Relaxed surfaces of SiGe2O6 (C2/c)

Miller indices refer to the conventional cell with roughly a = 10.6 Å, b = 10.8 Å, c = 5.3 Å, beta = 121.0°. A slab's termination, or an adsorbate's site, needn't be the most stable one. Unless it was free, the lattice is the bulk crystal's, which may come from another functional.

A (11-1) slab (12 Ge, 36 O and 6 Si atoms), relaxed in r2SCAN with the first 20 atoms held:
54
Lattice="7.5706 0 0 2.2035 7.2128 0 0 0 29.7466" pbc="T T F"
O 7.067 6.906 11.81
O 8.643 4.544 13.077
O 2.792 0.79 13.389
Ge 6.324 6.883 13.371
O 5.745 5.304 13.819
O 7.91 1.311 14.143
O 5.353 0.027 14.551
Si 1.888 1.299 14.64
O 5.588 2.84 14.693
Ge 1.52 4.316 14.746
Ge 6.395 1.333 15
O 2.327 2.809 15.053
Si 6.027 4.35 15.106
O 2.562 5.622 15.195
O 7.576 4.338 15.604
O 2.17 0.345 15.927
O 5.123 4.859 16.357
Ge 3.795 5.979 16.375
O 6.842 1.105 16.669
O 3.052 5.956 17.937
O 5.78 3.838 8.369
O 3.124 6.186 8.458
Ge 4.341 4.902 8.926
O 7.883 6.571 9.096
O 3.238 3.588 9.176
O 7.383 1.259 9.486
Si 9.493 6.803 9.46
Ge 6.574 2.861 9.689
O 3.387 1.033 9.774
O 5.219 5.637 10.237
Ge 6.507 6.807 10.172
Si 3.64 2.518 10.35
O 7.748 3.916 10.427
O 5.213 2.606 10.779
O 2.149 5.912 10.836
Ge 1.546 4.356 11.428
O 2.692 3.029 11.561
O 5.223 2.62 18.186
Ge 6.369 1.293 18.318
O 7.97 6.95 18.91
O 2.701 3.043 18.968
O 7.738 1.733 19.319
Si 4.275 3.131 19.397
O 2.696 0.012 19.51
Ge 3.611 6.055 19.575
O 4.528 4.616 19.972
Ge 1.341 2.788 20.057
O 8.103 4.39 20.26
Si 8.196 6.058 20.287
O 4.677 2.061 20.571
O 2.236 6.29 20.651
Ge 3.574 0.747 20.821
O 6.995 6.676 21.288
O 2.135 1.811 21.378

A (021) slab (20 Ge, 60 O and 10 Si atoms), relaxed in r2SCAN with the first 20 atoms held:
90
Lattice="7.5419 0 0 3.4012 9.9828 0 0 0 31.5603" pbc="T T F"
O 1.085 1.057 13.999
O 2.883 3.594 14.036
Si 5.748 5.863 14.561
O 6.189 4.324 14.849
O 4.175 6.046 14.932
O 8.94 8.493 15.061
Ge 2.97 4.838 15.254
O 8.959 5.594 15.347
O 6.578 6.969 15.418
Ge 1.323 1.202 15.706
Ge 8.257 7.107 15.854
O 3.003 1.34 16.142
O 8.164 2.715 16.214
Ge 6.611 3.471 16.306
O 4.042 9.798 16.499
O 5.405 2.263 16.628
O 3.392 3.984 16.711
Si 3.833 2.446 16.999
O 6.698 4.715 17.524
O 8.496 7.252 17.561
O 6.757 4.625 7.696
O 8.87 9.088 8.126
O 6.004 7.427 8.192
Ge 4.542 0.525 8.745
O 4.835 2.136 8.69
Ge 5.843 5.766 8.718
O 4.143 5.652 8.966
O 6.308 9.941 9.001
Ge 7.735 4.114 9.094
O 1.854 4.595 9.088
O 3.954 8.919 9.156
Si 5.535 8.565 9.259
O 7.794 2.433 9.549
Ge 9.841 8.614 9.49
Si 2.862 5.531 9.922
O 6.797 5.237 10.137
O 9.708 7.016 10.138
O 8.8 9.901 10.483
O 5.847 7.869 10.707
Si 7.84 2.136 11.142
O 0.8 0.603 11.366
O 3.269 4.929 11.393
O 3.574 1.992 11.736
Ge 5.107 1.187 11.776
O 6.362 2.351 11.777
O 1.16 3.271 11.885
Ge 2.824 3.491 12.283
Ge 6.523 7.574 12.269
O 8.239 7.687 12.568
Ge 4.409 9.736 12.878
O 5.946 6.102 12.965
O 3.096 8.596 12.994
O 5.906 8.94 13.171
O 5.202 0.298 13.257
Si 9.088 8.752 13.468
Si 3.894 9.54 18.093
O 4.378 8.011 18.303
O 7.076 9.352 18.389
O 3.634 2.207 18.595
O 9.886 9.696 18.567
Ge 8.572 8.556 18.682
O 1.342 0.622 18.992
Ge 3.058 0.735 19.291
Ge 6.756 4.818 19.278
O 8.421 5.038 19.675
O 3.219 5.958 19.783
O 6.006 6.317 19.824
Ge 4.474 7.122 19.785
O 6.312 3.38 20.168
O 8.78 7.706 20.194
Si 9.282 6.173 20.418
O 3.733 0.44 20.854
O 4.182 8.391 21.077
O 7.415 1.293 21.422
O 2.784 3.072 21.424
Si 6.719 2.778 21.639
O 9.328 5.876 22.012
Ge 10.683 9.677 22.07
Si 7.447 9.727 22.301
O 9.028 9.372 22.404
O 7.727 3.714 22.473
Ge 1.846 4.195 22.466
O 5.438 2.657 22.594
O 6.674 8.351 22.559
Ge 3.738 2.543 22.842
Ge 5.039 7.784 22.815
O 4.746 6.173 22.87
O 3.577 0.882 23.368
O 4.112 9.204 23.434
O 2.824 3.684 23.865

A (112) slab (24 Ge, 72 O and 12 Si atoms), relaxed in r2SCAN with the first 40 atoms held:
108
Lattice="7.5706 0 0 1.5291 17.7866 0 0 0 26.7377" pbc="T T F"
O 4.139 13.406 10.891
O 3.874 4.044 11.018
O 2.62 1.431 11.308
O 6.93 1.744 11.489
O 6.695 12.336 11.71
Ge 3.131 5.337 11.894
O 6.94 7.555 11.905
O 1.93 8.944 11.945
O 8.526 14.352 11.941
Si 8.244 12.75 11.985
Ge 5.18 13.026 12.219
Ge 6.123 0.629 12.548
Si 3.059 0.905 12.782
O 1.803 4.711 12.822
O 4.306 17.09 12.826
O 4.363 6.1 12.862
Ge 8.172 8.318 12.873
O 5.628 14.525 12.989
O 4.608 1.319 13.057
O 4.373 11.911 13.278
O 1.113 12.224 13.459
O 6.92 5.03 13.68
O 7.429 9.611 13.749
O 7.165 0.249 13.876
O 2.155 1.638 13.916
O 1.181 7.046 13.911
Ge 4.885 15.818 13.865
Si 0.898 5.444 13.956
Ge 5.405 5.72 14.189
Ge 7.877 11.109 14.519
Ge 0.827 1.011 14.844
O 4.531 9.784 14.797
Si 4.813 11.385 14.752
O 3.557 15.191 14.793
O 6.117 16.581 14.833
O 6.362 11.799 15.028
O 4.598 4.605 15.249
O 1.338 4.918 15.43
O 7.654 2.304 15.72
O 1.348 10.729 15.846
O 1.015 3.018 6.231
O 6.506 14.235 6.751
O 4.87 9.974 7.842
Ge 1.048 3.13 7.855
O 2.021 11.072 8.152
O 0.63 4.974 8.301
Ge 6.357 14.257 8.371
Ge 3.241 9.877 8.468
O 2.558 2.952 8.773
O 2.828 13.706 8.814
O 7.479 2.28 8.939
O 6.134 12.351 8.916
Si 5.539 10.918 9.1
O 5.04 15.186 9.219
O 2.53 8.523 9.263
Ge 7.054 5.393 9.444
O 6.212 6.91 9.395
O 7.707 14.858 9.401
Ge 2.5 12.173 9.483
O 4.981 1.986 9.775
O 3.948 11.01 9.837
Si 3.685 14.663 9.855
O 6.417 9.808 9.959
Si 6.466 2.511 10.138
Ge 3.39 2.557 10.198
O 2.648 15.784 10.429
O 6.454 4.169 10.478
Ge 6.006 8.218 10.579
Si 2.819 8.129 10.835
Ge 8.457 15.62 10.75
O 2.416 6.564 10.878
O 1.505 11.93 10.852
O 4.377 8.39 11.127
O 7.588 16.932 11.559
O 5.469 7.203 15.179
O 8.68 15.745 15.61
O 3.982 12.205 15.885
Si 2.667 16.006 15.903
O 3.07 17.571 15.86
Ge 4.6 8.516 15.987
Ge 7.051 15.918 16.159
O 5.074 2.18 16.26
O 2.838 8.351 16.308
Ge 0.568 3.791 16.54
Si 5.062 3.838 16.599
O 6.64 14.327 16.779
Si 1.802 9.472 16.882
O 1.539 13.126 16.9
O 6.547 4.363 16.963
Ge 4.474 0.956 17.294
O 5.35 9.277 17.337
Ge 2.987 11.962 17.255
O 6.845 17.225 17.343
O 8.017 8.95 17.518
O 2.957 15.612 17.475
Si 7.519 13.217 17.638
O 4.049 4.069 17.799
O 6.923 11.785 17.822
O 2.659 10.43 17.924
O 1.4 3.397 17.965
Ge 2.246 14.258 18.269
O 3.327 1.374 18.436
Ge 6.7 9.878 18.366
O 3.466 13.063 18.586
Ge 2.909 3.219 18.882
O 8.187 14.161 18.896
O 6.551 9.9 19.987
O 2.942 3.33 20.507

A (40-1) slab (20 Ge, 60 O and 10 Si atoms), relaxed in r2SCAN with the first 36 atoms held:
90
Lattice="10.7471 0 0 5.2558 9.3743 0 0 0 27.0259" pbc="T T F"
Ge 3.509 1.018 10.901
O 1.852 1.489 11.063
O 5.044 4.413 11.147
O 10.01 2.297 11.517
Si 5.666 5.863 11.537
O 6.653 0.33 11.558
O 7.236 5.697 11.928
O 11.347 7.051 12.012
Ge 11.3 1.362 12.218
Ge 10.948 5.375 12.174
O 5.41 9.061 12.38
O 4.265 1.04 12.464
O 4.848 6.407 12.834
Si 5.835 0.874 12.854
O 12.239 4.441 12.875
O 6.457 2.324 13.245
O 9.649 5.248 13.329
Ge 7.992 5.72 13.491
Ge 4.663 7.99 13.535
O 13.754 8.461 13.697
O 11.69 2.011 13.781
Si 12.312 3.461 14.171
O 7.808 7.302 14.192
O 11.164 9.269 14.151
O 3.135 3.295 14.562
O 7.246 4.648 14.646
Ge 6.847 2.973 14.808
Ge 12.455 8.334 14.852
O 12.056 6.658 15.014
O 5.42 8.012 15.098
O 8.138 2.038 15.509
O 11.494 4.004 15.468
Si 6.99 7.846 15.488
O 7.612 9.296 15.879
O 5.548 2.846 15.963
Ge 3.891 3.317 16.125
O 4.084 0.021 7.618
O 8.939 4.348 7.789
O 7.862 1.678 7.892
O 14.222 6.65 8.03
O 11.713 5.463 8.141
O 15.624 9.007 8.093
O 5.967 3.934 8.395
Ge 7.602 3.351 8.45
Ge 9.237 0.862 8.633
Ge 10.03 5.497 8.555
O 9.11 6.893 8.667
Si 9.632 8.503 8.819
Si 13.159 5.735 8.873
O 10.245 2.264 9.035
O 3.109 4.291 9.086
Ge 15.053 7.694 9.172
O 11.241 8.238 9.23
Ge 4.666 3.69 9.595
O 4.487 2.013 9.86
O 13.933 8.979 9.909
O 8.083 3.352 10.152
O 5.438 6.886 10.239
Si 9.681 3.157 10.266
O 13.105 6.577 10.287
O 8.895 8.793 10.291
O 10.374 4.683 10.441
Ge 12.108 8.113 10.712
Ge 11.295 5.596 16.314
O 13.029 9.026 16.585
O 3.761 4.916 16.735
O 10.298 7.132 16.739
Si 8.466 1.178 16.76
O 7.218 6.823 16.787
O 10.064 0.983 16.874
O 9.47 4.731 17.116
O 2.913 2.322 17.166
Ge 2.734 0.644 17.431
O 12.162 5.471 17.796
O 4.291 0.044 17.939
Ge 8.35 6.016 17.854
O 7.902 2.071 17.991
Si 3.024 5.207 18.207
Si 10.244 7.975 18.153
Ge 8.91 3.472 18.393
O 14.293 6.817 18.359
Ge 13.373 8.212 18.471
O 1.433 0.401 18.631
Ge 10.545 0.984 18.576
O 7.779 4.702 18.933
O 11.69 8.246 18.884
O 9.181 7.059 18.996
O 10.285 2.657 19.134
O 14.464 9.361 19.237
O 3.316 4.314 19.408

A (40-1) slab (28 Ge, 84 O and 14 Si atoms), relaxed in r2SCAN with the first 36 atoms held:
126
Lattice="10.7471 0 0 5.2558 9.3743 0 0 0 32.2939" pbc="T T F"
Ge 4.663 7.99 13.535
O 13.754 8.461 13.697
O 11.69 2.011 13.781
Si 12.312 3.461 14.171
O 7.808 7.302 14.192
O 11.164 9.269 14.151
O 3.135 3.295 14.562
O 7.246 4.648 14.646
Ge 6.847 2.973 14.808
Ge 12.455 8.334 14.852
O 12.056 6.658 15.014
O 5.42 8.012 15.098
O 8.138 2.038 15.509
O 11.494 4.004 15.468
Si 6.99 7.846 15.488
O 7.612 9.296 15.879
O 5.548 2.846 15.963
Ge 3.891 3.317 16.125
Ge 11.31 5.587 16.169
O 9.653 6.059 16.331
O 12.845 8.983 16.415
Si 8.211 1.059 16.805
O 3.707 4.9 16.826
O 7.063 6.866 16.785
O 9.781 0.892 17.196
O 3.145 2.246 17.28
Ge 2.746 0.571 17.442
Ge 8.354 5.931 17.486
O 7.955 4.256 17.648
O 12.066 5.61 17.732
O 7.393 1.602 18.102
Si 13.636 5.444 18.122
O 9.293 9.01 18.143
O 14.258 6.894 18.513
O 1.447 0.444 18.597
Ge 10.538 0.915 18.759
O 8.88 8.948 7.701
O 7.685 1.599 8.045
O 8.856 4.141 7.96
O 14.011 6.485 8.029
O 15.361 8.953 7.999
O 11.541 5.279 8.174
O 5.881 3.873 8.447
Ge 7.485 3.256 8.647
Ge 9.018 0.734 8.752
Ge 9.923 5.251 8.788
Si 12.978 5.555 8.9
Ge 14.904 7.588 9.032
Si 9.387 8.267 8.966
O 2.971 4.128 9.076
O 9.023 6.618 9.164
O 11.055 8.245 9.204
O 10.043 1.952 9.488
Ge 4.548 3.611 9.598
O 4.458 1.927 9.89
O 13.746 8.744 9.894
O 5.325 6.906 10.112
O 12.819 6.361 10.316
O 7.905 3.211 10.378
O 10.278 4.434 10.538
O 8.752 8.727 10.451
Si 9.473 2.936 10.651
Ge 11.962 8.005 10.651
Ge 3.47 0.976 10.978
O 1.838 1.632 11.117
O 4.937 4.471 11.063
Si 5.501 5.935 11.431
O 6.658 0.161 11.578
O 7.066 5.838 11.875
O 10.999 7.075 11.908
O 9.836 2.251 12.032
Ge 10.856 5.387 12.144
Ge 11.324 1.322 12.267
O 5.477 9.009 12.368
O 4.276 1.077 12.524
O 4.672 6.446 12.735
Si 5.854 0.832 12.825
O 12.136 4.44 12.846
O 6.518 2.28 13.235
O 9.472 5.107 13.153
Ge 7.873 5.737 13.422
Ge 7.328 3.167 18.872
O 5.73 3.797 19.141
O 8.683 6.624 19.059
O 3.066 4.465 19.448
Si 9.347 8.072 19.469
O 10.529 2.459 19.559
O 10.925 7.828 19.77
O 14.98 9.269 19.926
Ge 14.624 7.583 20.027
Ge 4.345 3.518 20.15
O 5.365 6.654 20.262
O 4.202 1.829 20.386
O 8.135 3.067 20.419
O 8.543 8.744 20.715
Si 9.7 2.97 20.863
O 10.264 4.434 21.231
O 13.363 7.272 21.177
Ge 11.731 7.929 21.316
Ge 3.24 0.9 21.643
Si 5.728 5.969 21.643
O 6.449 0.178 21.843
O 4.924 4.471 21.756
O 7.297 5.694 21.916
O 2.383 2.543 21.978
O 9.876 1.999 22.182
O 1.455 0.16 22.4
O 10.743 6.978 22.404
Ge 10.654 5.293 22.696
O 5.158 6.953 22.806
O 4.146 0.659 23.09
O 6.178 2.287 23.13
O 12.23 4.777 23.218
Si 5.814 0.638 23.328
Ge 11.044 1.317 23.262
Si 2.223 3.349 23.394
Ge 5.278 3.653 23.506
Ge 6.183 8.17 23.542
Ge 7.716 5.649 23.647
O 9.32 5.032 23.846
O 3.66 3.625 24.12
O 7.516 7.306 24.249
O 11.937 2.419 24.265
O 6.345 4.764 24.333
O 15.843 9.326 24.295
O 11.577 9.331 24.593

A (51-2) slab (24 Ge, 72 O and 12 Si atoms), relaxed in r2SCAN with the first 40 atoms held:
108
Lattice="7.5419 0 0 -1.3625 17.7025 0 0 0 25.6633" pbc="T T F"
O 2.928 1.668 10.66
O 0.498 14.067 10.763
O 3.296 12.181 10.925
O 2.229 6.877 11.028
O 0.434 8.835 11.12
Si 0.657 7.229 11.246
O 4.988 6.422 11.44
Ge 0.077 12.535 11.475
O 5.33 2.065 11.624
O 3.805 14.807 11.567
Ge 7.01 2.485 11.803
Ge 4.043 16.492 11.873
O -0.293 4.171 12.109
O 5.723 16.913 12.051
Ge 3.435 6.443 12.201
O 6.065 12.556 12.236
Si 2.855 11.748 12.43
O 3.077 10.143 12.555
O 1.282 12.1 12.647
O 0.215 6.797 12.75
O 3.013 4.911 12.913
O 0.583 17.31 13.016
O 0.151 1.565 13.108
Si -0.989 17.662 13.233
O 3.342 16.854 13.427
Ge -0.207 5.265 13.463
O 3.521 7.537 13.555
O 3.684 12.497 13.612
Ge 5.364 12.918 13.79
Ge 3.76 9.222 13.861
O 5.44 9.643 14.039
O 5.603 14.604 14.096
O 5.782 5.286 14.224
Ge 1.789 16.875 14.188
Si 2.571 4.479 14.418
O 2.794 2.873 14.543
O 0.999 4.831 14.635
O 6.112 17.23 14.738
O 1.367 15.344 14.9
O 0.3 10.04 15.004
O 5.017 14.108 6.462
O 3.935 3.971 7.214
O 3.933 8.795 7.316
O 6.975 3.644 7.755
Ge 5.83 14.417 7.841
Ge 5.399 3.316 8.036
O 0.042 14.143 8.08
O 5.871 16.351 8.143
O 1.567 1.061 8.244
O 2.678 6.336 8.176
Si 3.24 4.842 8.406
Ge 2.702 8.098 8.431
O 5.675 7.204 8.487
O 1.193 8.946 8.46
Si 5.017 8.696 8.555
Ge -0.267 17.146 8.606
O 4.867 1.89 8.928
O 6.151 9.78 8.863
O 2.118 3.935 9.145
O 2.523 14.152 9.053
Si 0.987 14.57 9.299
O 4.682 4.784 9.375
O 5.311 13.739 9.439
O 0.964 16.246 9.379
Ge 1.741 2.286 9.533
O 3.849 8.562 9.735
Ge 0.174 9.776 9.654
Ge 5.708 6.168 9.876
O 0.317 11.432 10.107
O -0.127 6.278 10.183
Ge 3.765 13.708 10.19
O 0.189 2.092 10.276
Si 4.504 1.344 10.415
O 3.421 17.452 10.549
O 5.987 11.959 15.114
Si 6.266 10.364 15.248
O 3.039 9.616 15.387
O 3.355 5.429 15.48
Ge 5.642 15.702 15.473
O 2.911 0.276 15.556
Ge 5.062 5.54 15.788
O 6.921 3.146 15.928
Ge 3.054 1.932 16.01
Ge 1.487 9.422 16.13
O 4.096 15.671 16.224
O 6.088 6.924 16.288
O 0.901 13.165 16.284
Si 0.878 14.84 16.364
O 1.11 7.773 16.518
O -0.658 15.258 16.611
O 5.903 9.817 16.735
O 4.619 1.928 16.801
Si 5.753 3.012 17.108
Ge 2.133 12.265 17.058
O 2.036 2.762 17.203
Ge 0.526 3.61 17.232
O 5.095 4.504 17.176
Si -0.012 6.866 17.257
O 1.661 10.647 17.419
O 0.55 5.372 17.487
O 3.537 13.06 17.52
Ge 5.371 8.392 17.628
O 1.823 15.267 17.583
Ge 3.577 14.993 17.823
O 3.795 8.064 17.908
O 6.837 2.913 18.347
O 6.835 7.737 18.449
O 4.39 15.303 19.201

A (11-2) slab (20 Ge, 60 O and 10 Si atoms), relaxed in r2SCAN with the first 36 atoms held:
90
Lattice="7.5706 0 0 2.4283 13.8912 0 0 0 28.1973" pbc="T T F"
Ge 4.57 11.085 11.588
O 7.987 4.066 11.696
O 8.144 6.68 11.739
Ge 7.337 8.199 11.978
O 3.242 12.127 11.997
Si 4.273 8.104 12.327
O 5.088 4.518 12.656
O 5.822 7.919 12.789
O 5.802 11.006 12.818
O 8.379 9.265 12.856
O 8.359 12.352 12.885
O 6.665 1.862 13.017
Si 2.337 12.167 13.347
O 3.369 8.144 13.677
Ge 6.844 12.072 13.696
O 6.037 13.592 13.935
O 3.766 2.314 13.978
Ge 4.345 3.951 14.112
Ge 2.041 9.186 14.086
O 2.619 10.823 14.219
O 2.777 13.437 14.262
Ge 7.112 1.065 14.502
O 3.017 4.993 14.52
Si 4.049 0.97 14.85
O 7.292 11.275 15.18
O 5.597 0.785 15.313
O 5.577 3.872 15.342
O 0.583 2.131 15.379
O 8.134 5.218 15.408
O 8.868 8.619 15.541
Si 2.112 5.033 15.87
O 3.144 1.01 16.201
Ge 6.619 4.938 16.219
O 5.812 6.457 16.459
O 5.97 9.071 16.502
Ge 1.816 2.052 16.609
O 3.136 4.655 7.474
O 5.8 12.866 7.679
O 5.624 0.284 8.135
O 7.609 11.113 8.25
O 2.876 12.021 8.308
Si 7.294 12.74 8.273
Ge 4.326 12.694 8.636
Ge 2.447 4.298 8.933
O 1.935 2.581 9.242
O 1.056 5.296 9.458
O 2.1 0 9.865
Ge 5.508 0.75 9.861
Ge 7.074 10.806 9.899
O 5.307 11.293 9.99
O 7.469 12.781 10.023
Si 2.49 1.51 10.291
O 6.933 1.571 10.312
O 3.502 4.287 10.399
O 6.163 5.569 10.375
O 4.127 1.539 10.505
O 7.156 9.183 10.476
Si 7.732 5.392 10.773
Ge 4.624 5.308 11.155
O 3.865 6.864 11.395
O 3.983 9.463 11.486
Ge 7.718 2.365 11.696
O 1.751 1.685 11.753
O 4.634 11.452 16.444
Ge 6.238 10.772 16.502
O 2.403 3.674 16.711
O 2.521 6.273 16.802
Ge 1.762 7.829 17.042
Si 6.224 7.745 17.425
O 6.801 3.954 17.721
O 2.258 11.598 17.692
O 7.793 7.568 17.823
O 2.884 8.85 17.798
Si 3.896 11.627 17.906
O 7.023 11.565 17.886
O 6.488 0.356 18.175
O 1.079 1.844 18.208
Ge 6.882 2.331 18.299
Ge 8.448 12.386 18.337
O 4.286 13.136 18.332
O 5.329 7.841 18.739
O 4.451 10.556 18.955
Ge 3.939 8.839 19.265
Ge 2.059 0.443 19.562
Si 6.663 0.397 19.924
O 3.51 1.116 19.89
O 6.348 2.024 19.947
O 8.332 12.853 20.062
O 0.586 0.271 20.518
O 3.249 8.482 20.723

A (11-2) slab (28 Ge, 84 O and 14 Si atoms), relaxed in r2SCAN with the first 36 atoms held:
126
Lattice="7.5706 0 0 2.4283 13.8912 0 0 0 33.244" pbc="T T F"
Ge 4.345 3.951 14.112
O 2.619 10.823 14.219
O 2.777 13.437 14.262
Ge 7.112 1.065 14.502
O 3.017 4.993 14.52
Si 4.049 0.97 14.85
O 7.292 11.275 15.18
O 5.597 0.785 15.313
O 5.577 3.872 15.342
O 0.583 2.131 15.379
O 8.134 5.218 15.408
O 8.868 8.619 15.541
Si 2.112 5.033 15.87
O 3.144 1.01 16.201
Ge 6.619 4.938 16.219
O 5.812 6.457 16.459
O 5.97 9.071 16.502
Ge 1.816 2.052 16.609
Ge 6.549 10.708 16.635
O 2.395 3.689 16.742
O 2.552 6.302 16.785
Ge 1.745 7.822 17.025
O 5.221 11.75 17.043
Si 6.252 7.727 17.374
O 7.067 4.141 17.703
O 7.801 7.542 17.836
O 2.787 8.888 17.902
O 7.781 10.629 17.865
O 2.767 11.975 17.931
O 1.073 1.485 18.064
Si 4.316 11.79 18.394
O 5.347 7.767 18.724
Ge 8.823 11.695 18.742
O 5.745 1.937 19.025
O 8.016 13.214 18.982
Ge 4.02 8.809 19.132
O 3.312 4.806 7.688
O 5.536 12.992 7.701
O 5.421 0.374 8.116
O 7.39 11.239 8.134
Si 7.056 12.852 8.216
O 2.635 12.305 8.578
Ge 4.157 12.849 8.801
Ge 2.365 4.288 8.915
O 2.018 2.501 9.145
O 8.305 5.001 9.202
Ge 6.938 10.933 9.812
Ge 5.482 0.762 9.856
O 5.154 11.23 9.952
O 7.309 12.801 9.981
O 2.219 0.021 10.076
O 5.856 5.488 10.19
O 6.993 1.399 10.314
Si 2.545 1.591 10.343
O 7.376 9.409 10.418
Si 7.445 5.314 10.501
O 4.191 1.644 10.575
O 3.083 4.389 10.613
Ge 4.43 5.267 11.17
O 7.975 6.712 11.225
O 7.594 4.093 11.588
O 3.845 6.862 11.598
O 3.89 9.435 11.609
Ge 4.498 11.037 11.606
Ge 7.671 2.382 11.652
O 1.768 1.898 11.756
Ge 7.465 8.248 11.789
O 3.258 12.158 12.004
Si 4.358 8.107 12.44
O 5.955 11.113 12.575
O 5.043 4.532 12.655
O 5.966 8.122 12.663
O 8.609 9.072 12.787
O 8.377 12.34 12.872
O 6.711 1.841 13.005
Si 2.348 12.166 13.363
Ge 6.863 12.088 13.699
O 3.603 8.207 13.889
O 6.031 13.583 13.94
O 3.776 2.308 13.995
Ge 2.147 9.136 14.121
Ge 6.218 3.624 19.123
O 4.588 10.452 19.249
O 4.762 13.068 19.304
O 4.761 4.553 19.355
Ge 1.502 0.671 19.545
Si 6.017 0.594 19.881
O 9.224 10.918 20.239
O 7.558 0.419 20.372
O 7.326 3.688 20.457
O 2.398 4.638 20.581
O 3.322 8.228 20.589
O 2.41 1.647 20.669
Si 4.007 4.653 20.804
O 5.107 0.602 21.24
Ge 0.9 4.512 21.455
O 6.597 10.862 21.488
Ge 3.866 1.723 21.638
O 4.475 3.325 21.635
O 4.52 5.898 21.646
Ge 8.264 10.377 21.592
O 8.341 8.666 21.656
O 7.96 6.048 22.019
Ge 3.935 7.492 22.074
O 5.281 8.371 22.631
Si 8.49 7.446 22.743
O 4.174 11.116 22.669
O 0.989 3.351 22.826
Si 5.82 11.168 22.901
O 8.942 11.361 22.93
O 2.509 7.272 23.054
O 6.145 12.739 23.168
O 3.211 1.53 23.292
O 3.484 13.85 23.263
Ge 1.427 1.827 23.432
Ge 2.883 11.998 23.388
O 7.63 7.759 24.042
O 6.346 10.258 24.099
Ge 5.999 8.472 24.329
Ge 6.635 13.802 24.443
O 5.73 0.455 24.666
Si 3.737 13.799 25.028
O 0.975 1.521 25.11
O 2.944 12.386 25.128
O 5.257 13.659 25.543
O 5.052 7.954 25.556
